Relaxed structures from a DFT study of an O vacancy holding one H in amorphous Ga-Zn oxide (Ga:Zn = 2:1)

They can include metastable forms and reference structures, such as a clean host or a free molecule. Learned potentials proposed many of the starting structures, and made any amorphous part.

A periodic cell (Ga48HO95Zn24, charge -1), relaxed in r2SCAN:
168
Lattice="12.7984 0 0 0 12.7984 0 0 0 12.7984" pbc="T T T"
O 0.512 0.426 0.068
Ga 12.571 4.768 0.119
O 7.692 9.269 0.187
O 10.447 1.422 0.427
O 6.629 4.194 0.423
O 5.296 11.101 0.758
O 9.712 4.06 0.892
Zn 12.499 7.908 0.862
Ga 9.776 12.544 0.869
Ga 3.511 1.411 0.953
O 8.989 6.593 0.956
O 5.398 1.45 1.056
Ga 4.58 7.501 1.074
O 12.354 3.165 1.189
Zn 3.014 4.606 1.189
O 7.906 12.637 1.216
Zn 7.201 5.893 1.294
Zn 9.04 8.505 1.48
Ga 6.512 9.938 1.457
O 2.503 2.787 1.633
O 12.081 6.006 1.561
Ga 10.632 2.711 1.747
Ga 6.065 3.02 1.827
O 10.915 8.9 1.771
O 2.826 12.764 1.823
Zn 0.938 12.511 1.922
O 7.789 2.57 2.119
Zn 10.268 5.601 2.143
O 3.873 6.138 2.057
O 1.029 7.838 2.326
O 5.653 8.484 2.254
Zn 4.074 11.483 2.278
O 10.705 12.091 2.383
O 0.498 10.694 2.529
Ga 0.921 2.79 2.558
Ga 11.461 10.463 2.65
O 7.628 10.504 2.832
O 0.221 1.175 2.893
Ga 7.226 12.317 2.934
O 4.823 3.727 2.966
O 3.443 9.787 2.983
O 6.7 5.822 3.109
Ga 1.65 9.356 3.117
Ga 0.432 6.27 3.195
O 0.735 4.419 3.361
O 5.449 12.292 3.44
O 10.305 2.28 3.471
Ga 4.918 5.68 3.584
O 8.594 8.014 3.669
Ga 8.474 2.345 3.8
O 9.58 5.337 3.891
Zn 10.519 8.052 3.869
Ga 4.775 8.929 3.945
Zn 11.517 0.795 4.003
O 8.13 0.515 4.119
Ga 8.019 6.255 4.316
O 11.802 6.78 4.31
O 10.973 9.854 4.337
Ga 4.096 3.174 4.624
Zn 7.739 9.518 4.589
O 4.582 7.273 4.652
O 2.3 2.91 4.762
O 1.623 6.274 4.751
O 7.654 3.333 5.048
O 1.737 9.212 4.95
O 2.798 12.436 4.966
Ga 4.604 12.756 4.996
O 5.858 9.836 5.101
O 5.113 1.767 5.219
Ga 1.268 4.468 5.292
O 4.45 4.876 5.259
Ga 10.849 5.478 5.344
O 12.726 1.199 5.55
Zn 1.824 1.191 5.666
O 10.541 12.314 5.732
Zn 2.013 10.924 5.826
Zn 8.57 12.477 5.764
O 12.317 4.467 5.926
Ga 1.42 7.702 5.891
O 7.412 6.335 5.985
Ga 11.183 10.579 5.978
Ga 6.706 2.391 6.225
H 9.859 4.327 6.225
Ga 4.199 6.428 6.298
O 8.007 10.661 6.347
O 0.113 10.742 6.507
O 10.142 6.796 6.592
O 5.116 12.252 6.687
Ga 11.661 0.563 6.822
O 7.727 0.988 6.922
Ga 6.076 10.676 6.853
O 2.047 4.614 7.09
O 2.793 7.292 7.097
Zn 11.112 3.636 7.198
O 0.174 7.583 7.259
O 2.762 1.614 7.41
Ga 8.502 6.128 7.421
O 10.382 9.68 7.384
O 10.558 1.841 7.469
Ga 11.215 7.964 7.545
O 5.659 2.936 7.616
Zn 4.624 1.176 7.698
O 5.286 6.333 7.818
O 5.061 9.288 7.765
O 2.41 10.789 7.795
Ga 2.104 3.139 8.143
Zn 1.473 6.21 8.137
Ga 8.994 1.288 8.224
Ga 8.724 10.749 8.225
O 12.566 12.669 8.242
Ga 0.622 11.003 8.271
O 7.921 7.785 8.354
Zn 5.552 4.596 8.515
Ga 6.064 7.877 8.494
O 6.867 11.183 8.557
O 0.317 2.809 8.704
Ga 3.634 9.943 8.826
O 9.505 12.375 8.787
O 10.802 4.384 9.011
O 8.351 2.639 9.227
Ga 8.932 4.423 9.324
O 10.919 7.608 9.328
Ga 0.197 1.128 9.483
O 5.278 0.966 9.613
Ga 9.217 8.164 9.688
O 2.883 3.403 9.822
O 0.793 5.574 9.847
Ga 12.362 4.128 9.873
O 8.945 9.945 9.916
O 0.116 10.36 9.854
Ga 5.868 11.991 9.871
O 2.684 8.744 9.958
O 1.788 0.529 10.097
Zn 6.648 2.358 10.132
O 4.395 10.944 10.201
O 6.096 4.233 10.291
O 5.682 8.104 10.287
Zn 3.507 1.641 10.377
Zn 10.487 12.226 10.463
Zn 12.336 7.048 10.576
O 11.606 0.961 10.658
O 3.85 5.964 10.809
Ga 3.943 7.752 10.893
Ga 1.243 9.556 11.021
O 8.803 4.495 11.25
Ga 2.544 4.677 11.168
O 8.723 7.3 11.188
O 6.827 12.019 11.436
O 12.582 3.351 11.514
Zn 8.256 10.677 11.617
Zn 6.968 7.865 11.713
Ga 5.346 4.917 11.806
O 11.409 5.806 11.791
Ga 1.852 12.603 11.787
O 7.51 1.882 11.895
O 0.308 8.247 11.874
O 3.467 0.712 12.059
Ga 9.615 5.935 12.066
Zn 4.083 10.55 12.139
O 2.123 10.814 12.057
O 9.895 11.549 12.146
Ga 12.104 1.706 12.313
O 3.928 3.899 12.375
O 3.88 8.55 12.562
Ga 8.276 3.344 12.68
O 1.562 5.17 12.675
Ga 6.67 0.496 12.785
O 5.871 6.596 12.76

A periodic cell (Ga48HO95Zn24, charge -1), relaxed in HSE06:
168
Lattice="12.7984 0 0 0 12.7984 0 0 0 12.7984" pbc="T T T"
O 0.509 0.435 0.075
Ga 12.562 4.764 0.115
O 7.686 9.27 0.186
O 10.446 1.409 0.421
O 6.633 4.194 0.426
O 5.281 11.075 0.765
O 9.699 4.046 0.895
O 8.988 6.59 0.944
Zn 12.51 7.905 0.867
Ga 9.774 12.53 0.854
Ga 3.511 1.401 0.958
O 5.397 1.453 1.045
Ga 4.583 7.493 1.073
O 12.341 3.163 1.192
Zn 3.01 4.605 1.196
O 7.904 12.632 1.212
Zn 7.201 5.888 1.299
Zn 9.053 8.503 1.454
Ga 6.506 9.93 1.455
O 2.514 2.78 1.639
O 12.088 5.998 1.558
Ga 10.618 2.696 1.733
Ga 6.063 3.017 1.821
O 10.918 8.898 1.773
O 2.825 12.755 1.816
Zn 0.934 12.514 1.932
O 7.777 2.555 2.12
Zn 10.268 5.595 2.129
O 3.881 6.135 2.058
O 1.036 7.834 2.334
O 5.641 8.483 2.251
Zn 4.075 11.48 2.286
O 10.706 12.068 2.344
Ga 0.919 2.8 2.532
O 0.502 10.686 2.523
Ga 11.468 10.463 2.642
O 7.606 10.503 2.831
O 0.246 1.187 2.914
Ga 7.221 12.313 2.927
O 4.837 3.727 2.973
O 3.44 9.788 3.007
O 6.7 5.836 3.112
Ga 1.648 9.353 3.123
Ga 0.43 6.268 3.195
O 0.775 4.425 3.342
O 5.448 12.304 3.441
O 10.296 2.275 3.457
Ga 4.922 5.684 3.584
O 8.599 8.016 3.678
Ga 8.468 2.325 3.79
O 9.581 5.346 3.882
Zn 10.525 8.071 3.872
Ga 4.776 8.927 3.946
Zn 11.556 0.878 4.049
O 8.13 0.5 4.112
Ga 8.026 6.261 4.311
O 11.792 6.774 4.29
O 10.998 9.864 4.335
Ga 4.102 3.184 4.627
O 4.578 7.275 4.649
Zn 7.727 9.516 4.587
O 2.314 2.924 4.785
O 1.603 6.271 4.76
O 7.667 3.314 5.04
O 1.721 9.214 4.954
O 2.807 12.443 4.986
Ga 4.608 12.768 4.995
O 5.854 9.827 5.109
O 5.112 1.776 5.226
Ga 1.261 4.466 5.29
O 4.448 4.886 5.255
Ga 10.846 5.482 5.33
O 12.739 1.204 5.595
Zn 1.843 1.206 5.68
Zn 2.019 10.922 5.835
O 10.552 12.311 5.752
Zn 8.583 12.478 5.761
O 12.297 4.441 5.884
Ga 1.424 7.702 5.891
O 7.427 6.321 5.979
Ga 11.197 10.58 5.978
Ga 6.718 2.388 6.219
H 9.833 4.344 6.232
Ga 4.203 6.435 6.293
O 8.001 10.667 6.36
O 0.118 10.762 6.517
O 10.153 6.792 6.591
O 5.128 12.261 6.677
Ga 11.663 0.551 6.845
O 7.744 0.994 6.914
Ga 6.074 10.685 6.856
O 2.01 4.607 7.098
O 2.792 7.283 7.089
Zn 11.105 3.638 7.19
O 0.17 7.584 7.247
O 2.77 1.63 7.435
Ga 8.515 6.123 7.409
O 10.388 9.672 7.367
O 10.561 1.838 7.468
Ga 11.215 7.965 7.542
O 5.685 2.942 7.609
Zn 4.637 1.19 7.691
O 5.292 6.34 7.807
O 5.07 9.3 7.778
O 2.415 10.785 7.807
Zn 1.451 6.208 8.129
Ga 9 1.29 8.22
Ga 2.095 3.147 8.159
Ga 8.706 10.765 8.225
Ga 0.63 11.003 8.277
O 12.561 12.66 8.263
O 7.918 7.772 8.351
Zn 5.601 4.607 8.501
Ga 6.065 7.878 8.491
O 6.856 11.207 8.559
O 0.32 2.8 8.726
Ga 3.64 9.946 8.836
O 9.5 12.378 8.784
O 10.805 4.374 9.009
O 8.357 2.632 9.23
Ga 8.942 4.412 9.32
O 10.911 7.618 9.322
Ga 0.202 1.122 9.492
O 5.272 0.971 9.614
Ga 9.211 8.167 9.673
O 2.859 3.396 9.842
O 0.762 5.581 9.837
O 0.123 10.342 9.847
Ga 12.361 4.125 9.876
O 8.919 9.941 9.898
Ga 5.86 12.001 9.878
O 2.694 8.749 9.967
O 1.78 0.51 10.108
Zn 6.65 2.364 10.13
O 4.401 10.943 10.207
O 6.093 4.237 10.292
O 5.677 8.094 10.281
Zn 3.49 1.62 10.366
Zn 10.497 12.22 10.452
Zn 12.325 7.048 10.577
O 11.616 0.949 10.662
O 3.847 5.961 10.817
Ga 3.944 7.745 10.891
Ga 1.242 9.552 11.024
O 8.803 4.507 11.244
Ga 2.565 4.663 11.187
O 8.724 7.314 11.18
O 6.814 12.032 11.443
O 12.544 3.351 11.52
Zn 8.244 10.683 11.607
Zn 6.966 7.861 11.709
Ga 5.352 4.922 11.806
O 11.4 5.814 11.802
Ga 1.846 12.602 11.802
O 7.512 1.894 11.896
O 0.305 8.25 11.873
O 3.447 0.725 12.064
Ga 9.61 5.949 12.052
Zn 4.072 10.534 12.14
O 2.115 10.814 12.054
O 9.882 11.548 12.128
Ga 12.096 1.7 12.31
O 3.942 3.914 12.387
O 3.882 8.531 12.561
Ga 8.273 3.358 12.667
O 1.555 5.14 12.669
Ga 6.683 0.512 12.785
O 5.875 6.592 12.76

A periodic cell (Ga48HO95Zn24, charge +1), relaxed in r2SCAN:
168
Lattice="12.7984 0 0 0 12.7984 0 0 0 12.7984" pbc="T T T"
O 0.477 0.281 0.057
Ga 8.246 3.381 0.214
Ga 0.002 4.63 0.169
O 10.477 1.461 0.442
O 6.592 4.31 0.507
Zn 9.405 8.524 0.657
O 5.364 10.998 0.743
Zn 12.472 7.951 0.845
Ga 9.83 12.545 0.831
Ga 3.521 1.361 0.969
O 9.836 4.128 1.035
Ga 4.603 7.514 0.981
O 5.41 1.455 1.064
Zn 3.15 4.546 1.085
O 12.514 3.074 1.18
O 9.007 6.584 1.183
O 7.946 12.673 1.202
Zn 7.172 6.04 1.417
O 12.052 5.974 1.384
Ga 6.613 9.811 1.365
O 2.542 2.783 1.619
Ga 10.817 2.723 1.772
Ga 5.977 3.067 1.801
O 10.875 8.914 1.81
O 2.865 12.721 1.846
Zn 0.969 12.486 1.905
O 3.942 6.119 1.96
O 7.767 2.661 2.051
O 5.726 8.392 2.213
Zn 4.112 11.403 2.224
O 0.978 7.827 2.313
Zn 10.242 5.662 2.449
O 10.73 12.101 2.375
O 0.521 10.669 2.471
Ga 11.494 10.478 2.643
Ga 1.065 2.75 2.722
O 7.638 10.444 2.78
O 0.291 1.134 2.945
O 3.447 9.682 2.858
Ga 7.178 12.242 2.864
O 4.749 3.721 2.966
Ga 0.308 6.269 3.088
Ga 1.649 9.339 3.089
O 6.698 5.652 3.246
O 10.327 2.197 3.432
O 0.469 4.389 3.392
O 5.42 12.288 3.413
Ga 4.865 5.683 3.549
Ga 8.515 2.188 3.655
Zn 10.211 8.22 3.781
O 11.429 6.706 3.904
Ga 4.773 8.913 3.889
Zn 11.548 0.728 3.992
O 8.065 0.461 4.071
O 9.499 4.987 4.139
O 11.11 9.818 4.33
O 2.163 2.92 4.598
Ga 3.986 3.169 4.602
Ga 7.727 5.04 4.646
O 4.538 7.263 4.612
Zn 7.59 9.696 4.618
O 1.298 6.308 4.741
O 8.536 8.065 4.692
O 7.559 3.18 4.89
O 1.733 9.254 4.935
O 2.754 12.43 4.975
Ga 4.563 12.745 4.972
O 5.703 9.932 5.077
O 5.045 1.785 5.182
O 4.352 4.869 5.234
Ga 1.037 4.481 5.259
Ga 10.808 5.631 5.297
Zn 1.757 1.176 5.624
O 12.658 1.345 5.598
O 10.551 12.301 5.671
Zn 8.578 12.483 5.742
Ga 1.359 7.76 5.871
Zn 1.96 10.939 5.881
O 12.032 4.484 5.974
Ga 11.15 10.547 5.976
Ga 6.63 2.294 6.208
O 7.452 5.737 6.271
Ga 4.133 6.433 6.26
O 7.909 10.77 6.336
Ga 8.336 7.316 6.39
O 10.134 6.756 6.617
O 0.049 10.754 6.579
O 5.106 12.363 6.692
Ga 11.6 0.564 6.806
O 7.746 1.004 6.899
Ga 6.005 10.759 6.874
O 1.815 4.593 6.99
O 2.706 7.251 7.04
O 0.101 7.574 7.218
O 2.742 1.703 7.297
O 10.295 9.592 7.322
O 10.447 1.831 7.448
Zn 11.476 3.43 7.429
O 5.7 2.991 7.593
Ga 11.169 7.946 7.616
Zn 4.562 1.246 7.72
O 4.847 9.438 7.68
O 5.234 6.433 7.75
O 7.661 8.367 7.758
O 2.308 10.93 7.861
Ga 2.052 3.169 8.096
Zn 1.389 6.218 8.102
Ga 8.625 10.468 8.213
Ga 8.985 1.072 8.268
Ga 5.932 8.056 8.327
Ga 0.537 11.111 8.331
O 12.524 12.777 8.252
Zn 5.773 4.724 8.374
O 6.821 11.135 8.614
O 0.242 2.883 8.677
O 9.515 12.158 8.752
Ga 3.549 10.075 8.858
O 10.797 4.262 9.142
O 8.361 2.42 9.353
O 10.959 7.489 9.363
Ga 0.15 1.218 9.54
O 5.249 1.033 9.612
O 2.894 3.432 9.724
O 0.868 5.583 9.848
O 2.576 8.822 9.916
Ga 5.834 12.047 9.87
Ga 9.306 3.78 9.991
O 8.983 9.792 9.974
O 12.744 10.544 9.952
O 1.756 0.58 10.079
Ga 12.411 4.195 10.094
O 5.572 8.225 10.129
Zn 6.557 2.423 10.194
O 6.272 4.361 10.206
O 4.345 11.04 10.226
Ga 9.501 8.075 10.286
Zn 3.467 1.705 10.408
H 8.088 7.188 10.396
Zn 10.751 11.94 10.365
O 11.518 0.928 10.647
Zn 12.334 6.995 10.703
O 3.91 6.008 10.755
Ga 3.865 7.801 10.794
Ga 1.158 9.62 11.017
Ga 2.626 4.703 11.078
O 6.842 12.143 11.405
O 0.143 3.085 11.461
O 8.86 4.582 11.531
Zn 6.915 7.909 11.458
Zn 8.258 10.823 11.495
O 11.624 5.313 11.628
Ga 5.446 4.993 11.733
Ga 1.854 12.601 11.751
O 10.206 7.589 11.924
O 0.337 8.255 11.877
O 7.508 2.044 11.971
O 2.124 10.819 12.025
O 3.445 0.731 12.057
Zn 4.084 10.542 12.143
O 9.951 11.51 12.13
O 4.047 3.891 12.237
Ga 12.144 1.605 12.305
Ga 10.001 5.771 12.487
O 3.873 8.547 12.489
O 1.705 5.176 12.636
O 5.975 6.675 12.677
O 7.702 9.24 12.746
Ga 6.73 0.582 12.778

A periodic cell (Ga48HO95Zn24, charge +1), relaxed in HSE06:
168
Lattice="12.7984 0 0 0 12.7984 0 0 0 12.7984" pbc="T T T"
O 0.463 0.278 0.065
Ga 8.254 3.371 0.21
Ga 0.002 4.625 0.171
O 10.475 1.458 0.451
O 6.61 4.302 0.502
Zn 9.419 8.509 0.654
O 5.352 10.975 0.746
Ga 9.805 12.553 0.836
Zn 12.503 7.944 0.854
Ga 3.508 1.357 0.967
O 5.397 1.459 1.042
O 9.834 4.114 1.034
Ga 4.614 7.501 0.978
Zn 3.151 4.544 1.102
O 12.507 3.068 1.193
O 9.023 6.569 1.17
O 7.922 12.672 1.204
Zn 7.189 6.025 1.416
O 12.075 5.963 1.397
Ga 6.605 9.803 1.369
O 2.548 2.778 1.646
Ga 10.808 2.716 1.775
Ga 5.975 3.061 1.782
O 10.885 8.91 1.806
O 2.852 12.717 1.834
Zn 0.954 12.493 1.925
O 7.761 2.647 2.038
O 3.949 6.122 1.965
O 5.713 8.393 2.212
Zn 4.104 11.405 2.221
O 0.995 7.821 2.33
O 10.717 12.079 2.34
Zn 10.268 5.655 2.437
O 0.516 10.665 2.477
Ga 11.49 10.478 2.631
Ga 1.065 2.752 2.732
O 7.618 10.443 2.781
O 3.442 9.693 2.885
Ga 7.163 12.236 2.86
O 0.295 1.141 2.984
O 4.766 3.729 2.954
Ga 0.316 6.267 3.096
Ga 1.646 9.342 3.097
O 6.708 5.664 3.248
O 10.316 2.2 3.434
O 0.485 4.39 3.399
O 5.411 12.297 3.408
Ga 4.879 5.693 3.546
Ga 8.505 2.176 3.639
Zn 10.233 8.228 3.799
O 11.439 6.708 3.903
Ga 4.772 8.915 3.889
O 8.061 0.453 4.055
Zn 11.57 0.804 4.071
O 9.517 5 4.133
O 11.104 9.842 4.326
O 2.169 2.929 4.612
Ga 3.984 3.185 4.578
Ga 7.749 5.046 4.633
O 4.548 7.267 4.611
Zn 7.589 9.69 4.621
O 8.548 8.069 4.694
O 1.293 6.303 4.753
O 7.558 3.19 4.858
O 1.718 9.254 4.939
O 2.759 12.449 4.983
Ga 4.56 12.761 4.962
O 5.704 9.929 5.074
O 5.035 1.802 5.165
O 4.35 4.879 5.217
Ga 1.036 4.482 5.269
Ga 10.818 5.639 5.295
Zn 1.777 1.193 5.65
O 12.673 1.357 5.677
O 10.559 12.319 5.684
Zn 8.582 12.487 5.727
Ga 1.369 7.757 5.871
Zn 1.97 10.943 5.873
O 12.028 4.481 5.97
Ga 11.164 10.563 5.969
Ga 6.618 2.319 6.17
O 7.496 5.728 6.264
Ga 4.144 6.435 6.251
O 7.906 10.781 6.337
Ga 8.357 7.314 6.385
O 10.158 6.779 6.606
O 0.055 10.82 6.563
O 5.12 12.377 6.67
O 7.744 1.04 6.848
Ga 11.608 0.537 6.853
Ga 5.999 10.767 6.862
O 1.796 4.58 7.006
O 2.712 7.233 7.029
O 0.107 7.594 7.211
O 2.744 1.708 7.335
O 10.31 9.616 7.317
Zn 11.493 3.422 7.433
O 10.457 1.827 7.457
O 5.704 3.001 7.567
Ga 11.18 7.97 7.616
Zn 4.578 1.259 7.707
O 5.256 6.432 7.727
O 7.67 8.365 7.741
O 4.865 9.435 7.678
O 2.328 10.92 7.844
Ga 2.042 3.17 8.12
Zn 1.375 6.22 8.096
Ga 8.951 1.12 8.22
Ga 8.603 10.48 8.204
Ga 5.949 8.053 8.313
Ga 0.558 11.085 8.329
O 12.468 12.725 8.323
Zn 5.785 4.724 8.376
O 6.802 11.149 8.6
O 0.242 2.863 8.7
O 9.438 12.207 8.743
Ga 3.556 10.059 8.847
O 10.808 4.256 9.15
O 8.356 2.44 9.343
O 10.95 7.499 9.351
O 5.241 1.035 9.61
Ga 0.133 1.201 9.556
O 2.873 3.415 9.754
O 0.842 5.588 9.838
O 2.631 8.788 9.911
O 0.04 10.393 9.891
Ga 5.821 12.049 9.863
Ga 9.316 3.781 9.986
O 8.932 9.793 9.958
O 1.723 0.549 10.101
Ga 12.417 4.195 10.105
O 5.6 8.193 10.116
Zn 6.56 2.422 10.203
O 6.269 4.356 10.209
O 4.347 11.026 10.214
Ga 9.501 8.094 10.264
Zn 3.437 1.66 10.389
H 8.102 7.17 10.374
Zn 10.533 12.151 10.384
O 11.494 1.004 10.667
Zn 12.324 7 10.698
O 3.925 5.984 10.764
Ga 3.905 7.772 10.785
Ga 1.21 9.563 11.011
Ga 2.651 4.678 11.109
O 6.812 12.145 11.405
O 0.139 3.106 11.488
O 8.868 4.57 11.527
Zn 6.934 7.885 11.458
Zn 8.208 10.795 11.505
O 11.62 5.32 11.643
Ga 5.456 4.986 11.738
Ga 1.837 12.572 11.772
O 10.184 7.589 11.901
O 0.367 8.221 11.887
O 7.515 2.036 11.97
O 2.129 10.795 12.026
O 3.409 0.733 12.062
Zn 4.087 10.52 12.131
O 9.877 11.559 12.11
Ga 12.152 1.624 12.334
O 4.065 3.894 12.266
Ga 9.992 5.774 12.468
O 3.898 8.521 12.475
O 1.711 5.153 12.643
O 5.985 6.661 12.681
Ga 6.724 0.583 12.774
O 7.699 9.227 12.759

A periodic cell (Ga48HO95Zn24, charge +1), relaxed in r2SCAN:
168
Lattice="12.7984 0 0 0 12.7984 0 0 0 12.7984" pbc="T T T"
Ga 12.698 4.766 0.134
Ga 8.373 3.038 0.335
O 10.322 1.532 0.505
O 6.737 4.161 0.501
O 5.305 11.076 0.707
Ga 9.706 12.554 0.681
O 9.114 6.543 0.782
Zn 9.288 8.523 0.81
Ga 3.418 1.398 0.892
Zn 12.568 7.915 0.893
Ga 4.606 7.49 1.007
O 5.278 1.363 1.059
O 12.374 3.139 1.143
O 7.841 12.46 1.121
Zn 3.096 4.567 1.254
Zn 7.328 5.878 1.31
Ga 6.555 9.875 1.333
O 9.636 3.958 1.452
O 12.133 6.01 1.502
O 2.451 2.774 1.665
Ga 5.947 2.956 1.746
O 2.663 12.71 1.655
O 10.864 8.82 1.759
Zn 0.749 12.583 1.884
Ga 10.802 2.638 1.995
O 3.88 6.172 2.033
O 7.649 2.32 2.075
O 10.672 12.008 2.093
Zn 10.314 5.621 2.182
O 5.653 8.481 2.193
Zn 3.984 11.487 2.174
O 1.066 7.862 2.345
O 0.461 10.702 2.391
Ga 11.432 10.466 2.529
O 7.609 10.379 2.776
Ga 7.139 12.185 2.842
Ga 1.068 2.766 2.86
O 4.765 3.739 2.901
O 0.065 1.245 2.963
O 3.399 9.806 2.988
O 6.747 5.73 3.109
Ga 0.417 6.293 3.146
Ga 1.6 9.433 3.11
O 5.365 12.247 3.355
O 0.427 4.397 3.453
Ga 4.925 5.715 3.531
Ga 8.426 2.073 3.708
O 10.271 2.152 3.662
Zn 10.353 8.167 3.896
Ga 4.776 8.958 3.879
O 8.079 0.317 4.046
O 9.627 5.29 4.003
O 11.738 6.89 4.157
O 11.09 9.905 4.257
Zn 11.63 0.973 4.414
Ga 7.84 5.09 4.432
O 2.153 2.935 4.633
Ga 4.032 3.179 4.561
O 4.628 7.297 4.612
Zn 7.627 9.648 4.595
O 1.52 6.266 4.73
O 7.578 3.276 4.788
O 8.658 8.095 4.768
Ga 4.531 12.75 4.92
O 1.492 9.346 4.962
O 2.7 12.451 4.95
O 5.762 9.906 5.081
O 4.829 1.742 5.224
O 4.354 4.894 5.166
Ga 1.116 4.489 5.319
Ga 10.953 5.639 5.259
O 10.55 12.378 5.714
Zn 1.957 1.23 5.833
Ga 1.429 7.754 5.81
Zn 8.544 12.484 5.753
O 0.03 1.278 5.949
Ga 11.137 10.598 5.909
Zn 1.901 11.01 5.88
O 12.093 4.433 5.992
O 7.373 5.768 6.032
Ga 4.204 6.423 6.235
Ga 8.445 7.161 6.356
O 7.954 10.709 6.356
O 10.222 6.662 6.646
O 5.096 12.315 6.62
Ga 7.562 3.059 6.67
O 12.744 11.201 6.651
O 7.851 1.165 6.799
Ga 5.998 10.75 6.823
Ga 11.753 0.29 7.032
O 1.92 4.644 7.045
O 2.803 7.332 6.991
H 8.848 3.757 7.228
O 0.19 7.617 7.175
O 10.369 9.567 7.233
Zn 4.946 1.472 7.355
Zn 11.44 3.394 7.427
O 2.931 1.755 7.478
O 5.954 3.168 7.518
Ga 11.265 7.95 7.542
O 10.672 1.679 7.661
O 4.986 9.339 7.714
O 5.242 6.362 7.783
O 2.284 10.795 7.827
O 7.863 7.89 8.017
Zn 1.516 6.325 8.1
Ga 9.024 1.034 8.163
Ga 2.143 3.226 8.164
Ga 8.609 10.6 8.187
Ga 5.994 7.926 8.392
Ga 0.556 11.032 8.437
O 6.808 11.216 8.528
Zn 5.71 4.703 8.594
O 9.545 12.131 8.643
O 0.326 2.932 8.692
Ga 3.581 9.967 8.802
O 12.268 12.578 8.786
O 10.817 4.147 9.216
O 10.87 7.551 9.286
O 5.299 1.081 9.491
O 8.496 2.056 9.548
Ga 9.108 7.932 9.523
Ga 0.057 1.355 9.617
O 2.892 3.43 9.85
O 0.758 5.803 9.762
O 8.769 9.697 9.828
O 0.059 10.039 9.814
Ga 5.779 12.094 9.763
O 2.718 8.7 9.932
Ga 12.472 4.352 9.977
O 1.62 0.602 10.102
O 4.313 11.032 10.126
Zn 3.473 1.541 10.156
Ga 9.903 2.935 10.245
O 5.724 8.086 10.197
Zn 6.699 2.341 10.298
O 6.263 4.243 10.339
Zn 10.638 12.286 10.255
Zn 12.296 7.176 10.572
O 11.232 1.476 10.654
Ga 3.993 7.701 10.835
O 3.979 5.908 10.86
O 8.606 6.888 10.93
Ga 1.289 9.495 11.033
Ga 2.737 4.585 11.285
O 6.717 12.007 11.342
Zn 8.205 10.763 11.371
O 0.041 3.358 11.487
O 9.213 3.933 11.636
Zn 6.996 7.767 11.606
O 11.485 5.68 11.676
Ga 1.788 12.635 11.79
Ga 5.509 4.872 11.874
Ga 9.658 5.704 11.918
O 0.32 8.238 11.923
O 9.85 11.671 11.876
O 3.374 0.789 11.966
O 2.119 10.84 11.972
O 7.43 1.821 12.075
Zn 4.096 10.561 12.051
Ga 12.07 1.871 12.438
O 4.081 3.855 12.478
O 3.947 8.547 12.482
O 1.686 5.18 12.698
O 0.307 0.386 12.755
Ga 6.541 0.374 12.781
O 5.968 6.577 12.786
O 7.723 9.249 12.78
